Relaxed structures: P63mc InN(0001)A on Pnma Ca2GeO4(101)

8 cells of InN(0001)A on 1 of Ca2GeO4(101), with [11-20] along [010]; the film is strained by +1.9% and −4.4% in the plane and +0.9% along its normal. The learned potential PET-MAD placed the film on the substrate, for up to three pairs of terminations. DFT then relaxed up to 6 Å on each side of the interface, with the rest of the substrate held and the rest of the film rigid, and the same atoms of each slab alone.

The interface (32 Ca, 16 Ge, 64 In, 64 N and 64 O atoms), relaxed in r2SCAN+rVV10:
240
Lattice="6.7692 0 0 0 12.5038 0 0 0 56" pbc="T T F"
Ca 0.317 3.781 6.706
Ca 6.438 10.451 6.71
O 0.238 0.034 6.994
O 3.221 12.416 7.022
O 1.692 5.325 7.073
O 5.295 4.866 7.466
Ca 5.001 0.869 7.918
O 1.434 10.27 7.913
Ge 1.763 12.03 7.853
O 5.119 9.332 8.048
Ca 5.067 7.015 8.102
O 6.488 2.696 8.531
O 3.725 2.652 8.658
Ge 1.704 5.987 8.655
Ge 5.055 3.749 8.833
O 0.319 7.033 9.058
O 3.089 7.004 9.085
O 1.719 0.126 9.539
Ge 5.06 10.134 9.604
O 5.105 11.913 9.567
Ca 1.73 2.524 9.809
Ca 1.669 8.889 9.767
O 1.684 4.824 10.009
O 5.083 4.58 10.38
O 3.642 9.83 10.598
O 6.456 9.801 10.638
Ca 0.037 12.137 11.128
Ca 3.379 12.167 11.136
Ca 0.021 5.94 11.181
Ca 3.361 5.926 11.191
O 0.294 1.977 11.719
O 3.098 1.984 11.737
O 1.693 7.415 11.829
O 5.077 7.034 12.299
Ca 5.077 3.026 12.442
Ca 5.077 9.312 12.518
Ge 1.692 1.611 12.744
O 5.077 11.733 12.712
O 1.692 12.327 12.742
O 3.677 4.853 13.282
O 6.477 4.853 13.282
Ge 1.692 8.164 13.398
Ge 5.077 5.876 13.66
O 0.292 9.187 13.776
O 3.092 9.187 13.776
O 5.077 1.713 14.317
O 1.692 2.307 14.346
Ge 5.077 12.43 14.314
Ca 1.692 4.728 14.54
Ca 1.692 11.014 14.617
O 1.692 7.006 14.759
O 5.077 6.643 15.23
O 3.677 12.053 15.338
O 6.477 12.053 15.338
Ca 0 1.865 15.907
Ca 3.385 1.865 15.907
Ca 0 8.117 15.907
Ca 3.385 8.117 15.907
O 0.292 4.18 16.476
O 3.092 4.18 16.476
O 1.692 9.591 16.584
O 5.077 9.228 17.055
Ca 5.077 5.219 17.197
Ca 5.077 11.506 17.273
O 5.077 1.423 17.468
O 1.692 2.017 17.497
Ge 1.692 3.804 17.499
O 3.677 7.047 18.038
O 6.477 7.047 18.038
Ge 1.692 10.358 18.154
Ge 5.077 8.069 18.416
O 0.292 11.38 18.532
O 3.092 11.38 18.532
Ge 5.077 2.119 19.07
O 5.077 3.906 19.072
O 1.692 4.5 19.102
Ca 1.692 6.921 19.296
Ca 1.692 0.704 19.372
O 1.692 9.199 19.515
O 5.077 8.831 19.982
O 3.684 1.735 20.103
O 6.471 1.735 20.103
Ca 3.397 4.103 20.615
Ca 6.757 4.102 20.616
Ca 3.395 10.311 20.64
Ca 6.759 10.311 20.642
O 0.288 6.383 21.194
O 3.096 6.383 21.194
O 1.693 11.6 21.558
O 5.077 11.422 21.843
Ca 5.076 7.323 22.023
Ca 5.078 1.206 22.094
O 5.077 3.829 22.132
O 1.693 4.218 22.144
Ge 1.692 5.999 22.213
O 3.694 9.189 22.715
O 6.458 9.188 22.717
Ge 5.076 10.204 23.127
Ge 1.693 12.353 23.162
O 0.283 0.897 23.426
O 3.105 0.894 23.432
O 1.692 6.809 23.728
Ca 1.691 9.047 23.677
Ca 1.693 2.764 23.808
Ge 5.077 4.397 23.794
O 5.076 6.146 24.086
O 3.625 3.707 24.495
O 6.531 3.71 24.494
O 1.691 11.188 24.515
O 5.073 10.657 24.804
Ca 5.068 0.399 25.705
Ca 1.684 6.487 25.921
In 5.07 6.573 26.276
In 1.685 0.221 26.388
In 3.463 9.919 26.354
In 6.678 9.918 26.353
In 3.462 3.515 26.591
In 6.684 3.514 26.591
N 1.686 8.759 26.604
N 1.688 2.346 26.854
N 5.07 8.618 26.945
N 3.464 11.878 27.041
N 6.676 11.878 27.04
N 5.072 2.289 27.084
N 3.395 5.553 27.061
N 6.743 5.553 27.061
In 1.685 8.68 28.963
In 1.687 2.395 29.135
In 5.07 8.655 29.145
In 5.071 2.375 29.196
In 3.372 5.581 29.17
In 6.768 5.58 29.171
In 3.399 11.816 29.152
In 6.741 11.816 29.151
N 0.015 9.756 29.819
N 3.356 9.756 29.819
N 1.685 0.394 29.871
N 5.07 0.377 29.926
N 0.01 3.521 29.857
N 3.363 3.522 29.857
N 1.685 6.713 29.857
N 5.07 6.659 29.897
In 1.686 0.382 32.021
In 5.07 0.382 32.021
In 3.378 3.508 32.021
In 6.763 3.508 32.021
In 1.686 6.634 32.021
In 5.07 6.634 32.021
In 3.378 9.76 32.021
In 6.763 9.76 32.021
N 1.686 2.409 32.747
N 5.071 2.409 32.747
N 3.378 5.535 32.747
N 6.763 5.535 32.747
N 1.686 8.661 32.747
N 5.071 8.661 32.747
N 3.378 11.787 32.747
N 6.763 11.787 32.747
In 1.685 2.423 34.909
In 5.07 2.423 34.909
In 3.378 5.549 34.909
In 6.762 5.549 34.909
In 1.685 8.675 34.909
In 5.07 8.675 34.909
In 3.378 11.801 34.909
In 6.762 11.801 34.909
N 1.685 0.396 35.635
N 5.069 0.396 35.635
N 3.377 3.522 35.635
N 6.762 3.522 35.635
N 1.685 6.648 35.635
N 5.069 6.648 35.635
N 3.377 9.774 35.635
N 6.762 9.774 35.635
In 1.686 0.382 37.797
In 5.07 0.382 37.797
In 3.378 3.508 37.797
In 6.763 3.508 37.797
In 1.686 6.634 37.797
In 5.07 6.634 37.797
In 3.378 9.76 37.797
In 6.763 9.76 37.797
N 1.686 2.409 38.523
N 5.071 2.409 38.523
N 3.378 5.535 38.523
N 6.763 5.535 38.523
N 1.686 8.661 38.523
N 5.071 8.661 38.523
N 3.378 11.787 38.523
N 6.763 11.787 38.523
In 1.685 2.423 40.685
In 5.07 2.423 40.685
In 3.378 5.549 40.685
In 6.762 5.549 40.685
In 1.685 8.675 40.685
In 5.07 8.675 40.685
In 3.378 11.801 40.685
In 6.762 11.801 40.685
N 1.685 0.396 41.411
N 5.069 0.396 41.411
N 3.377 3.522 41.411
N 6.762 3.522 41.411
N 1.685 6.648 41.411
N 5.069 6.648 41.411
N 3.377 9.774 41.411
N 6.762 9.774 41.411
In 1.685 0.38 43.596
In 5.072 0.368 43.567
In 0.005 3.505 43.588
In 3.368 3.507 43.589
In 1.687 6.62 43.567
In 5.069 6.632 43.596
In 3.39 9.757 43.588
In 6.752 9.759 43.589
N 5.071 2.395 44.212
N 1.686 8.647 44.212
N 1.687 2.401 44.278
N 3.373 5.532 44.27
N 6.768 5.532 44.259
N 5.072 8.653 44.278
N 3.384 11.784 44.259
N 6.757 11.784 44.27
In 5.074 2.439 46.385
In 1.69 8.691 46.385
In 1.69 2.411 46.518
In 3.386 5.538 46.482
In 6.757 5.536 46.464
In 5.075 8.663 46.518
In 0.001 11.79 46.482
In 3.372 11.788 46.464
N 1.689 0.391 46.998
N 3.389 3.515 46.98
N 6.762 3.514 46.969
N 5.074 6.643 46.998
N 0.005 9.767 46.98
N 3.377 9.766 46.969
N 5.069 0.413 47.132
N 1.684 6.665 47.132
In 4.998 0.748 49.303
In 1.613 7 49.303

The slab of Pnma Ca2GeO4(101) alone (32 Ca, 16 Ge and 64 O atoms), relaxed in r2SCAN+rVV10:
112
Lattice="6.7692 0 0 0 12.5038 0 0 0 32" pbc="T T F"
Ca 0.317 3.781 6.799
Ca 6.438 10.451 6.804
O 0.238 0.034 7.087
O 3.221 12.416 7.116
O 1.692 5.325 7.167
O 5.295 4.866 7.56
Ge 1.763 12.03 7.947
Ca 5.001 0.869 8.011
O 1.434 10.27 8.007
O 5.119 9.332 8.142
Ca 5.067 7.015 8.195
O 6.488 2.696 8.625
Ge 1.704 5.987 8.748
O 3.725 2.652 8.752
Ge 5.055 3.749 8.926
O 0.319 7.033 9.151
O 3.089 7.004 9.178
O 1.719 0.126 9.632
Ge 5.06 10.134 9.697
O 5.105 11.913 9.66
Ca 1.73 2.524 9.902
Ca 1.669 8.889 9.86
O 1.684 4.824 10.102
O 5.083 4.58 10.474
O 3.642 9.83 10.691
O 6.456 9.801 10.732
Ca 0.037 12.137 11.222
Ca 3.379 12.167 11.229
Ca 0.021 5.94 11.274
Ca 3.361 5.926 11.284
O 0.294 1.977 11.812
O 3.098 1.984 11.83
O 1.693 7.415 11.922
O 5.077 7.034 12.393
Ca 5.077 3.026 12.535
Ca 5.077 9.312 12.611
Ge 1.692 1.611 12.837
O 5.077 11.733 12.805
O 1.692 12.327 12.835
O 3.677 4.853 13.376
O 6.477 4.853 13.376
Ge 1.692 8.164 13.492
Ge 5.077 5.876 13.754
O 0.292 9.187 13.87
O 3.092 9.187 13.87
O 5.077 1.713 14.41
O 1.692 2.307 14.44
Ge 5.077 12.43 14.408
Ca 1.692 4.728 14.634
Ca 1.692 11.014 14.71
O 1.692 7.006 14.852
O 5.077 6.643 15.323
O 3.677 12.053 15.431
O 6.477 12.053 15.431
Ca 0 1.865 16
Ca 3.385 1.865 16
Ca 0 8.117 16
Ca 3.385 8.117 16
O 0.292 4.18 16.57
O 3.092 4.18 16.57
O 1.692 9.591 16.677
O 5.077 9.228 17.148
Ca 5.077 5.219 17.291
Ca 5.077 11.506 17.367
O 5.077 1.423 17.561
O 1.692 2.017 17.59
Ge 1.692 3.804 17.593
O 3.677 7.047 18.131
O 6.477 7.047 18.131
Ge 1.692 10.358 18.247
Ge 5.077 8.069 18.509
O 0.292 11.38 18.625
O 3.092 11.38 18.625
Ge 5.077 2.119 19.163
O 5.077 3.906 19.166
O 1.692 4.5 19.195
Ca 1.692 6.921 19.389
Ca 1.692 0.704 19.465
O 1.692 9.199 19.608
O 5.076 8.82 20.079
O 3.679 1.748 20.186
O 6.484 1.745 20.168
Ca 3.405 10.293 20.724
Ca 6.744 10.303 20.713
Ca 3.418 4.09 20.78
Ca 6.761 4.069 20.766
O 0.257 6.4 21.306
O 3.07 6.425 21.269
O 1.697 11.643 21.524
O 5.07 11.409 21.901
Ca 5.119 1.202 22.094
Ca 5.054 7.339 22.135
O 1.714 4.312 22.339
Ge 1.673 6.092 22.304
O 5.107 3.602 22.36
O 3.704 9.197 22.841
O 6.473 9.222 22.823
Ge 1.665 12.474 23.071
O 0.336 1.07 23.246
Ge 5.087 10.241 23.248
O 3.102 1.023 23.369
Ca 1.682 9.211 23.797
O 1.741 6.9 23.854
Ca 1.603 2.854 23.993
Ge 5.148 4.196 24.046
O 4.836 5.96 23.986
O 1.907 11.361 24.442
O 5.064 10.88 24.842
O 3.619 3.705 24.905
O 6.589 3.789 24.898
Ca 3.067 5.794 25.179
Ca 3.704 12.442 25.184

The strained slab of P63mc InN(0001)A alone (64 In and 64 N atoms), relaxed in r2SCAN+rVV10:
128
Lattice="6.7692 0 0 0 12.5038 0 0 0 35.84" pbc="T T F"
In 1.698 0.348 6.554
In 6.699 3.54 6.565
In 3.429 3.556 6.564
In 5.083 6.6 6.554
In 0.044 9.808 6.564
In 3.314 9.791 6.565
N 5.059 2.332 6.892
N 1.685 2.421 6.922
N 0.078 5.567 6.902
N 3.307 5.584 6.901
N 1.674 8.584 6.892
N 5.069 8.673 6.922
N 3.462 11.819 6.901
N 6.691 11.836 6.901
In 5.066 2.379 9.064
In 0.031 5.565 9.069
In 3.344 5.57 9.068
In 1.682 8.631 9.064
In 3.415 11.816 9.069
In 6.728 11.822 9.068
In 1.685 2.42 9.189
In 5.069 8.672 9.189
N 1.688 0.383 9.805
N 5.07 0.398 9.849
N 3.389 3.529 9.807
N 6.747 3.524 9.807
N 1.686 6.65 9.849
N 5.073 6.635 9.805
N 0.004 9.781 9.807
N 3.363 9.776 9.807
In 1.685 0.38 11.982
In 5.07 0.38 11.982
In 3.378 3.506 11.982
In 6.762 3.506 11.982
In 1.685 6.632 11.982
In 5.07 6.632 11.982
In 3.378 9.758 11.982
In 6.762 9.758 11.982
N 1.686 2.407 12.708
N 5.07 2.407 12.708
N 3.378 5.533 12.708
N 6.763 5.533 12.708
N 1.686 8.659 12.708
N 5.07 8.659 12.708
N 3.378 11.785 12.708
N 6.763 11.785 12.708
In 1.685 2.421 14.87
In 5.07 2.421 14.87
In 3.377 5.547 14.87
In 6.762 5.547 14.87
In 1.685 8.673 14.87
In 5.07 8.673 14.87
In 3.377 11.799 14.87
In 6.762 11.799 14.87
N 1.685 0.394 15.597
N 5.069 0.394 15.597
N 3.377 3.52 15.597
N 6.761 3.52 15.597
N 1.685 6.646 15.597
N 5.069 6.646 15.597
N 3.377 9.772 15.597
N 6.761 9.772 15.597
In 1.685 0.38 17.758
In 5.07 0.38 17.758
In 3.378 3.506 17.758
In 6.762 3.506 17.758
In 1.685 6.632 17.758
In 5.07 6.632 17.758
In 3.378 9.758 17.758
In 6.762 9.758 17.758
N 1.686 2.407 18.484
N 5.07 2.407 18.484
N 3.378 5.533 18.484
N 6.763 5.533 18.484
N 1.686 8.659 18.484
N 5.07 8.659 18.484
N 3.378 11.785 18.484
N 6.763 11.785 18.484
In 1.685 2.421 20.646
In 5.07 2.421 20.646
In 3.377 5.547 20.646
In 6.762 5.547 20.646
In 1.685 8.673 20.646
In 5.07 8.673 20.646
In 3.377 11.799 20.646
In 6.762 11.799 20.646
N 1.685 0.394 21.373
N 5.069 0.394 21.373
N 3.377 3.52 21.373
N 6.761 3.52 21.373
N 1.685 6.646 21.373
N 5.069 6.646 21.373
N 3.377 9.772 21.373
N 6.761 9.772 21.373
In 5.071 0.366 23.528
In 0.005 3.503 23.549
In 1.687 6.618 23.528
In 3.39 9.755 23.549
In 1.684 0.378 23.558
In 3.367 3.505 23.55
In 5.069 6.63 23.558
In 6.752 9.757 23.55
N 1.687 2.399 24.239
N 5.07 2.393 24.174
N 3.372 5.53 24.231
N 6.768 5.53 24.22
N 1.686 8.645 24.174
N 5.072 8.651 24.239
N 3.383 11.782 24.22
N 6.757 11.782 24.231
In 5.074 2.437 26.346
In 1.689 8.689 26.346
In 3.385 5.536 26.443
In 6.756 5.534 26.426
In 0.001 11.788 26.443
In 3.372 11.786 26.426
In 1.69 2.409 26.479
In 5.074 8.66 26.479
N 3.389 3.512 26.942
N 6.761 3.512 26.93
N 0.004 9.764 26.942
N 3.377 9.764 26.93
N 1.689 0.389 26.959
N 5.074 6.641 26.959
N 5.069 0.411 27.093
N 1.684 6.663 27.093
In 4.997 0.746 29.265
In 1.613 6.998 29.265

The interface (32 Ca, 16 Ge, 64 In, 64 N and 64 O atoms), relaxed in r2SCAN+rVV10:
240
Lattice="6.7692 0 0 0 12.5038 0 0 0 56" pbc="T T F"
Ca 0.317 3.781 7.347
Ca 6.438 10.451 7.351
O 0.238 0.034 7.635
O 1.692 5.325 7.715
O 3.221 12.416 7.663
O 5.295 4.866 8.107
Ge 1.763 12.03 8.495
Ca 5.001 0.869 8.559
O 1.434 10.27 8.554
Ca 5.067 7.015 8.743
O 5.119 9.332 8.689
O 6.488 2.696 9.173
O 3.725 2.652 9.3
Ge 1.704 5.987 9.296
Ge 5.055 3.749 9.474
O 0.319 7.033 9.699
O 3.089 7.004 9.726
O 1.719 0.126 10.18
Ge 5.06 10.134 10.245
O 5.105 11.913 10.208
Ca 1.73 2.524 10.45
Ca 1.669 8.889 10.408
O 1.684 4.824 10.65
O 5.083 4.58 11.022
O 3.642 9.83 11.239
O 6.456 9.801 11.279
Ca 0.021 5.94 11.822
Ca 3.361 5.926 11.832
Ca 0.037 12.137 11.769
Ca 3.379 12.167 11.777
O 0.294 1.977 12.36
O 3.098 1.984 12.378
O 1.693 7.415 12.47
O 5.077 7.034 12.941
Ca 5.077 3.026 13.083
Ca 5.077 9.312 13.159
Ge 1.692 1.611 13.385
O 5.077 11.733 13.353
O 1.692 12.327 13.383
O 3.677 4.853 13.923
O 6.477 4.853 13.923
Ge 1.692 8.164 14.039
Ge 5.077 5.876 14.301
O 0.292 9.187 14.417
O 3.092 9.187 14.417
O 5.077 1.713 14.958
O 1.692 2.307 14.987
Ge 5.077 12.43 14.956
Ca 1.692 4.728 15.182
Ca 1.692 11.014 15.258
O 1.692 7.006 15.4
O 5.077 6.643 15.871
O 3.677 12.053 15.979
O 6.477 12.053 15.979
Ca 0 1.865 16.548
Ca 3.385 1.865 16.548
Ca 0 8.117 16.548
Ca 3.385 8.117 16.548
O 0.292 4.18 17.117
O 3.092 4.18 17.117
O 1.692 9.591 17.225
O 5.077 9.228 17.696
Ca 5.077 5.219 17.838
Ca 5.077 11.506 17.915
O 5.077 1.423 18.109
O 1.692 2.017 18.138
Ge 1.692 3.804 18.141
O 3.677 7.047 18.679
O 6.477 7.047 18.679
Ge 1.692 10.358 18.795
Ge 5.077 8.069 19.057
O 0.292 11.38 19.173
O 3.092 11.38 19.173
Ge 5.077 2.119 19.711
O 5.077 3.906 19.713
O 1.692 4.5 19.743
Ca 1.692 6.921 19.937
Ca 1.692 0.704 20.013
O 1.692 9.199 20.156
O 5.039 8.88 20.608
O 3.687 1.73 20.714
O 6.471 1.719 20.726
Ca 6.749 4.015 21.31
Ca 6.708 10.34 21.291
Ca 3.379 4.026 21.378
Ca 3.332 10.297 21.395
O 0.282 6.312 21.653
O 3.09 6.337 21.893
O 1.582 11.735 21.959
Ca 5.201 7.332 22.416
Ca 5.108 1.212 22.602
Ge 1.583 6.01 22.807
O 4.922 11.358 22.831
O 1.622 4.231 22.889
O 5.068 3.538 23.027
O 6.567 9.19 23.338
Ge 1.574 0.059 23.52
O 2.979 1.161 23.56
O 3.818 8.93 23.605
O 0.225 1.085 23.9
Ge 5.17 10.019 23.995
O 5.435 6.049 24.241
O 1.53 6.893 24.267
Ge 5.193 4.359 24.596
Ca 1.702 9.16 24.606
Ca 1.757 2.858 24.692
O 1.983 11.383 24.781
Ca 3.524 6.746 25.082
Ca 3.861 12.481 25.255
O 3.616 4.458 25.5
O 6.447 3.718 25.675
O 5.296 10.621 25.659
N 2.989 1.774 26.493
N 2.856 8.35 26.568
In 3.018 3.915 27.615
In 1.379 1.026 27.734
In 6.355 4.174 27.775
In 1.3 7.336 27.763
In 2.828 10.158 27.849
In 6.132 10.482 27.786
In 4.481 1.145 27.986
In 4.438 7.386 27.961
N 6.306 0.042 28.327
N 6.269 6.271 28.313
N 1.23 3.072 28.519
N 2.871 5.99 28.493
N 4.718 3.146 28.642
N 0.98 9.351 28.568
N 2.923 12.201 28.569
N 4.61 9.361 28.707
In 6.281 6.213 30.588
In 6.294 12.486 30.602
In 1.215 3.085 30.654
In 2.873 6.136 30.653
In 1.129 9.332 30.704
In 2.887 12.386 30.712
In 4.613 3.112 30.752
In 4.582 9.333 30.807
N 1.207 1.048 31.385
N 4.588 1.038 31.378
N 2.891 4.153 31.443
N 6.319 4.22 31.411
N 1.193 7.288 31.379
N 4.577 7.259 31.385
N 2.842 10.38 31.446
N 6.26 10.497 31.43
In 1.197 1.03 33.566
In 4.581 1.03 33.566
In 2.889 4.156 33.566
In 6.274 4.156 33.566
In 1.197 7.282 33.566
In 4.581 7.282 33.566
In 2.889 10.408 33.566
In 6.274 10.408 33.566
N 1.196 3.058 34.292
N 4.581 3.058 34.292
N 2.889 6.183 34.292
N 6.273 6.183 34.292
N 1.196 9.309 34.292
N 4.581 9.309 34.292
N 2.889 12.435 34.292
N 6.273 12.435 34.292
In 1.197 3.071 36.454
In 4.582 3.071 36.454
In 2.889 6.198 36.454
In 6.274 6.198 36.454
In 1.197 9.323 36.454
In 4.582 9.323 36.454
In 2.889 12.449 36.454
In 6.274 12.449 36.454
N 1.197 1.044 37.18
N 4.582 1.044 37.18
N 2.89 4.17 37.18
N 6.274 4.17 37.18
N 1.197 7.296 37.18
N 4.582 7.296 37.18
N 2.89 10.422 37.18
N 6.274 10.422 37.18
In 1.197 1.03 39.342
In 4.581 1.03 39.342
In 2.889 4.156 39.342
In 6.274 4.156 39.342
In 1.197 7.282 39.342
In 4.581 7.282 39.342
In 2.889 10.408 39.342
In 6.274 10.408 39.342
N 1.196 3.058 40.069
N 4.581 3.058 40.069
N 2.889 6.183 40.069
N 6.273 6.183 40.069
N 1.196 9.309 40.069
N 4.581 9.309 40.069
N 2.889 12.435 40.069
N 6.273 12.435 40.069
In 1.197 3.071 42.23
In 4.582 3.071 42.23
In 2.889 6.198 42.23
In 6.274 6.198 42.23
In 1.197 9.323 42.23
In 4.582 9.323 42.23
In 2.889 12.449 42.23
In 6.274 12.449 42.23
N 1.197 1.044 42.956
N 4.582 1.044 42.956
N 2.89 4.17 42.956
N 6.274 4.17 42.956
N 1.197 7.296 42.956
N 4.582 7.296 42.956
N 2.89 10.422 42.956
N 6.274 10.422 42.956
In 1.198 1.028 45.1
In 4.583 1.046 45.124
In 2.909 4.147 45.115
In 6.256 4.147 45.115
In 1.198 7.298 45.124
In 4.582 7.28 45.1
In 2.871 10.399 45.115
In 6.294 10.399 45.115
N 1.198 3.04 45.824
N 4.583 3.054 45.803
N 2.902 6.187 45.829
N 6.262 6.187 45.829
N 1.198 9.306 45.803
N 4.582 9.292 45.824
N 2.878 12.439 45.829
N 6.287 12.439 45.829
In 4.582 3.072 48.024
In 1.196 3.337 47.962
In 2.745 6.101 47.994
In 6.414 6.105 47.993
In 1.198 9.324 48.024
In 4.58 9.589 47.962
In 3.029 12.357 47.993
In 6.13 12.352 47.994
N 4.581 1.067 48.604
N 1.196 7.319 48.604
N 2.932 4.165 48.656
N 6.23 4.17 48.652
N 2.845 10.422 48.652
N 6.316 10.417 48.656

The strained slab of P63mc InN(0001)A alone (64 In and 64 N atoms), relaxed in r2SCAN+rVV10:
128
Lattice="6.7692 0 0 0 12.5038 0 0 0 35.84" pbc="T T F"
N 2.889 2.05 6.815
N 2.888 8.302 6.815
In 1.355 1.079 8.002
In 4.421 1.078 8.002
In 1.355 7.33 8.001
In 4.42 7.331 8.002
In 2.888 3.872 8.062
In 2.888 10.124 8.061
In 6.272 4.228 8.535
In 6.273 10.48 8.535
N 6.273 0.078 8.61
N 6.272 6.33 8.609
N 2.888 5.935 8.785
N 2.888 12.187 8.785
N 1.129 3.031 8.977
N 4.646 3.031 8.977
N 1.13 9.283 8.976
N 4.646 9.284 8.977
In 6.272 0.023 10.949
In 2.888 6.123 10.942
In 6.272 6.275 10.949
In 2.888 12.375 10.942
In 1.199 3.056 11.1
In 4.576 3.056 11.1
In 1.199 9.308 11.1
In 4.576 9.308 11.1
N 1.221 1.008 11.726
N 4.554 1.008 11.726
N 6.272 4.234 11.721
N 1.22 7.26 11.726
N 4.554 7.26 11.726
N 6.272 10.486 11.721
N 2.888 4.152 11.779
N 2.888 10.404 11.779
In 1.195 1.024 13.903
In 4.58 1.024 13.903
In 2.887 4.15 13.903
In 6.272 4.15 13.903
In 1.195 7.276 13.903
In 4.58 7.276 13.903
In 2.887 10.402 13.903
In 6.272 10.402 13.903
N 1.194 3.051 14.629
N 4.579 3.051 14.629
N 2.887 6.177 14.629
N 6.271 6.177 14.629
N 1.194 9.303 14.629
N 4.579 9.303 14.629
N 2.887 12.429 14.629
N 6.271 12.429 14.629
In 1.195 3.065 16.791
In 4.58 3.065 16.791
In 2.888 6.191 16.791
In 6.272 6.191 16.791
In 1.195 9.317 16.791
In 4.58 9.317 16.791
In 2.888 12.443 16.791
In 6.272 12.443 16.791
N 1.196 1.038 17.517
N 4.58 1.038 17.517
N 2.888 4.164 17.517
N 6.272 4.164 17.517
N 1.196 7.29 17.517
N 4.58 7.29 17.517
N 2.888 10.416 17.517
N 6.272 10.416 17.517
In 1.195 1.024 19.679
In 4.58 1.024 19.679
In 2.887 4.15 19.679
In 6.272 4.15 19.679
In 1.195 7.276 19.679
In 4.58 7.276 19.679
In 2.887 10.402 19.679
In 6.272 10.402 19.679
N 1.194 3.051 20.405
N 4.579 3.051 20.405
N 2.887 6.177 20.405
N 6.271 6.177 20.405
N 1.194 9.303 20.405
N 4.579 9.303 20.405
N 2.887 12.429 20.405
N 6.271 12.429 20.405
In 1.195 3.065 22.567
In 4.58 3.065 22.567
In 2.888 6.191 22.567
In 6.272 6.191 22.567
In 1.195 9.317 22.567
In 4.58 9.317 22.567
In 2.888 12.443 22.567
In 6.272 12.443 22.567
N 1.196 1.038 23.293
N 4.58 1.038 23.293
N 2.888 4.164 23.293
N 6.272 4.164 23.293
N 1.196 7.29 23.293
N 4.58 7.29 23.293
N 2.888 10.416 23.293
N 6.272 10.416 23.293
In 1.196 1.022 25.437
In 4.58 7.274 25.437
In 4.581 1.04 25.461
In 2.908 4.141 25.451
In 6.254 4.141 25.452
In 1.196 7.292 25.461
In 2.869 10.393 25.452
In 6.292 10.393 25.451
N 4.581 3.048 26.14
N 1.196 9.3 26.14
N 1.196 3.034 26.16
N 2.901 6.181 26.166
N 6.261 6.181 26.166
N 4.581 9.286 26.16
N 2.876 12.433 26.166
N 6.285 12.433 26.166
In 1.194 3.331 28.299
In 2.744 6.094 28.331
In 6.412 6.099 28.329
In 4.578 9.583 28.299
In 6.128 12.346 28.331
In 3.027 12.351 28.329
In 4.58 3.066 28.36
In 1.196 9.318 28.36
N 4.579 1.061 28.94
N 1.195 7.313 28.94
N 2.93 4.159 28.993
N 6.228 4.164 28.989
N 2.843 10.416 28.989
N 6.314 10.411 28.993
